Relaxed surfaces of TiVGaN (P63mc)

Miller indices refer to the conventional cell with roughly a = 2.9 Å, c = 12.9 Å. A slab's termination, or an adsorbate's site, needn't be the most stable one. Unless it was free, the lattice is the bulk crystal's, which may come from another functional.

A (10-10) slab (10 Ga, 10 N, 10 Ti and 10 V atoms), relaxed in PBEsol:
40
Lattice="2.9272 0 0 0 12.9132 0 0 0 28.22" pbc="T T F"
Ga 1.464 9.771 7.487
Ti 0 7.612 8.329
V 0 11.771 8.465
N 1.464 0.039 8.923
N 1.464 6.41 8.994
Ti 0 1.123 9.807
V 0 5.483 9.944
Ga 0 9.76 9.999
Ga 1.464 3.35 10.58
Ti 1.464 7.609 10.765
V 1.464 11.893 10.769
N 0 0.082 11.552
N 0 6.452 11.619
Ti 1.464 1.208 12.395
Ga 1.464 9.8 12.435
V 1.464 5.402 12.49
Ga 0 3.351 13.242
V 0 11.887 13.223
Ti 0 7.629 13.281
N 1.464 0.044 14.072
N 1.464 6.501 14.148
Ti 0 1.172 14.94
V 0 5.431 14.997
Ga 0 9.807 14.978
V 1.464 11.859 15.73
Ga 1.464 3.343 15.785
Ti 1.464 7.664 15.825
N 0 12.909 16.601
N 0 6.539 16.668
Ti 1.464 1.153 17.455
V 1.464 5.437 17.451
Ga 1.464 9.806 17.64
Ga 0 3.303 18.221
V 0 11.94 18.276
Ti 0 7.579 18.413
N 1.464 12.866 19.226
N 1.464 6.496 19.297
V 0 5.315 19.755
Ti 0 1.156 19.891
Ga 1.464 3.315 20.733

A (10-11) slab (10 Ga, 10 N, 10 Ti and 10 V atoms), relaxed in PBEsol with the first 15 atoms held:
40
Lattice="2.9272 0 0 1.4636 13.1596 0 0 0 27.9628" pbc="T T F"
Ga 2.927 1.971 11.91
N 2.927 11.714 12.101
Ga 1.464 8.47 12.325
Ti 2.927 6.175 12.736
Ti 1.464 12.673 13.15
N 1.464 4.89 13.345
V 2.927 10.345 13.554
V 2.927 3.683 13.969
Ga 1.464 1.483 14.398
N 1.464 11.226 14.588
Ga 2.927 7.981 14.813
Ti 1.464 5.686 15.223
Ti 2.927 12.185 15.638
N 2.927 4.402 15.832
V 1.464 9.856 16.042
Ga 1.464 9.364 7.461
Ti 2.927 7.084 7.869
N 1.464 5.774 8.298
V 2.927 11.125 8.819
V 2.927 4.698 9.063
Ga 1.464 2.459 9.44
N 1.464 12.167 9.517
Ga 2.927 8.872 9.924
Ti 1.464 6.637 10.266
Ti 2.927 13.109 10.548
N 2.927 5.349 10.884
V 1.464 10.795 11.125
V 1.464 4.157 11.53
V 1.464 3.193 16.428
Ga 2.927 0.956 16.842
N 2.927 10.754 17.069
Ga 1.464 7.458 17.417
Ti 2.927 5.128 17.736
Ti 1.464 11.725 18.163
N 1.464 3.912 18.427
V 2.927 9.425 18.47
V 2.927 2.678 18.686
Ga 1.464 0.596 19.43
N 1.464 10.127 19.606
Ti 2.927 11.143 20.442

A (20-21) slab (18 Ga, 18 N, 18 Ti and 18 V atoms), relaxed in PBEsol with the first 30 atoms held:
72
Lattice="2.9272 0 0 1.4636 25.9504 0 0 0 27.7329" pbc="T T F"
Ti 1.464 0.58 11.553
Ti 1.464 20.022 11.763
N 2.927 12.376 11.862
V 1.464 4.809 11.968
V 1.464 24.251 12.178
Ga 1.464 9.168 12.396
N 2.927 18.802 12.492
Ga 2.927 2.66 12.606
Ti 1.464 13.431 12.814
Ti 2.927 6.923 13.024
N 2.927 25.227 13.123
V 1.464 17.66 13.229
V 2.927 11.152 13.44
Ga 1.464 22.019 13.657
N 1.464 5.702 13.754
Ga 2.927 15.511 13.867
Ti 2.927 0.332 14.076
Ti 2.927 19.774 14.286
N 1.464 12.128 14.384
V 2.927 4.561 14.491
V 2.927 24.003 14.701
Ga 2.927 8.92 14.919
N 1.464 18.554 15.015
Ga 1.464 2.412 15.129
Ti 2.927 13.183 15.337
Ti 1.464 6.675 15.547
N 1.464 24.98 15.646
V 2.927 17.413 15.752
V 1.464 10.904 15.962
Ga 2.927 21.772 16.18
Ga 1.464 9.633 7.462
Ti 2.927 7.395 8.075
N 1.464 6.13 8.623
V 2.927 11.519 8.646
Ga 1.464 22.515 8.749
N 1.464 12.639 9.236
Ti 2.927 20.254 9.342
V 2.927 5.126 9.482
Ga 2.927 9.364 9.95
N 1.464 18.987 9.882
V 2.927 24.427 9.925
Ga 1.464 2.932 10.081
Ti 2.927 13.613 10.235
Ti 1.464 7.166 10.508
N 1.464 25.526 10.54
V 2.927 17.971 10.742
V 1.464 11.39 10.958
N 2.927 5.944 11.241
Ga 1.464 15.767 11.214
Ga 2.927 22.227 11.21
N 2.927 5.484 16.282
Ga 1.464 15.225 16.353
Ti 1.464 0.078 16.599
Ti 1.464 19.484 16.829
N 2.927 11.895 16.902
V 1.464 4.324 16.971
V 1.464 23.805 17.185
Ga 2.927 2.134 17.561
Ga 1.464 8.65 17.568
N 2.927 18.345 17.648
Ti 1.464 12.966 17.897
V 1.464 17.136 18.025
Ti 2.927 6.362 18.12
N 2.927 24.631 18.227
V 2.927 10.711 18.426
N 1.464 5.208 18.907
Ga 2.927 15.122 18.952
Ti 1.464 25.772 19.008
V 2.927 3.992 19.26
N 1.464 11.52 19.488
Ga 1.464 1.901 20.044
Ti 2.927 12.615 20.222

A (10-12) slab (10 Ga, 10 N, 10 Ti and 10 V atoms), relaxed in PBEsol with the first 14 atoms held:
40
Lattice="2.9272 0 0 0 13.8728 0 0 0 26.5183" pbc="T T F"
V 0 1.95 11.283
Ga 1.464 13.581 11.31
V 0 8.578 12.069
Ti 1.464 10.941 12.089
Ti 1.464 3.696 12.876
Ga 0 6.027 12.883
N 0 2.323 13.245
N 1.464 9.259 13.245
V 1.464 1.024 13.642
Ga 0 12.655 13.67
V 1.464 7.651 14.429
Ti 0 10.014 14.449
Ti 0 2.769 15.236
Ga 1.464 5.101 15.243
V 0 10.181 7.669
Ga 0 7.696 8.125
Ti 1.464 5.428 8.219
N 0 4.077 8.424
N 1.464 11.102 8.438
Ga 0 0.632 8.956
V 1.464 2.895 8.996
Ti 0 11.858 9.63
V 1.464 9.449 9.734
Ti 0 4.627 10.514
Ga 1.464 6.957 10.488
N 1.464 3.245 10.897
N 0 10.205 10.881
N 1.464 1.417 15.613
N 0 8.339 15.602
V 0 0.11 15.972
Ga 1.464 11.704 15.975
V 0 6.764 16.806
Ti 1.464 9.104 16.833
Ti 1.464 1.78 17.615
Ga 0 4.177 17.599
N 1.464 7.325 18.008
N 0 0.461 18.075
V 1.464 13.07 18.101
Ga 0 10.879 18.441
Ti 0 8.125 19.026
